Relaxed crystal structures

Co7Pd6 (R-3m), relaxed in r2SCAN:
{"group": "R-3m", "cell": {"a": 4.741, "c": 25.87}, "sites": [["Co", "3a", 0, 0, 0], ["Co", "18h", 0.1663, 0.8337, 0.743], ["Pd", "6c", 0, 0, 0.1651], ["Pd", "6c", 0, 0, 0.3479], ["Pd", "6c", 0, 0, 0.4515]]}

Ni6Ir7 (R-3m), relaxed in r2SCAN:
{"group": "R-3m", "cell": {"a": 5.105, "c": 24.989}, "sites": [["Ir", "3a", 0, 0, 0], ["Ir", "18h", 0.1647, 0.8353, 0.7511], ["Ni", "6c", 0, 0, 0.1644], ["Ni", "6c", 0, 0, 0.3363], ["Ni", "6c", 0, 0, 0.434]]}

Co7Ni6 (R-3m), relaxed in r2SCAN:
{"group": "R-3m", "cell": {"a": 4.555, "c": 24.092}, "sites": [["Co", "3a", 0, 0, 0], ["Co", "18h", 0.165, 0.835, 0.7456], ["Ni", "6c", 0, 0, 0.165], ["Ni", "6c", 0, 0, 0.3498], ["Ni", "6c", 0, 0, 0.4535]]}

Ni6Rh7 (R-3m), relaxed in r2SCAN:
{"group": "R-3m", "cell": {"a": 5.004, "c": 24.81}, "sites": [["Rh", "3a", 0, 0, 0], ["Rh", "18h", 0.1641, 0.8359, 0.7491], ["Ni", "6c", 0, 0, 0.1643], ["Ni", "6c", 0, 0, 0.3509], ["Ni", "6c", 0, 0, 0.4517]]}

Rh7Pd6 (R-3m), relaxed in r2SCAN:
{"group": "R-3m", "cell": {"a": 5.079, "c": 26.453}, "sites": [["Rh", "3a", 0, 0, 0], ["Rh", "18h", 0.1647, 0.8353, 0.7453], ["Pd", "6c", 0, 0, 0.1647], ["Pd", "6c", 0, 0, 0.3471], ["Pd", "6c", 0, 0, 0.4514]]}
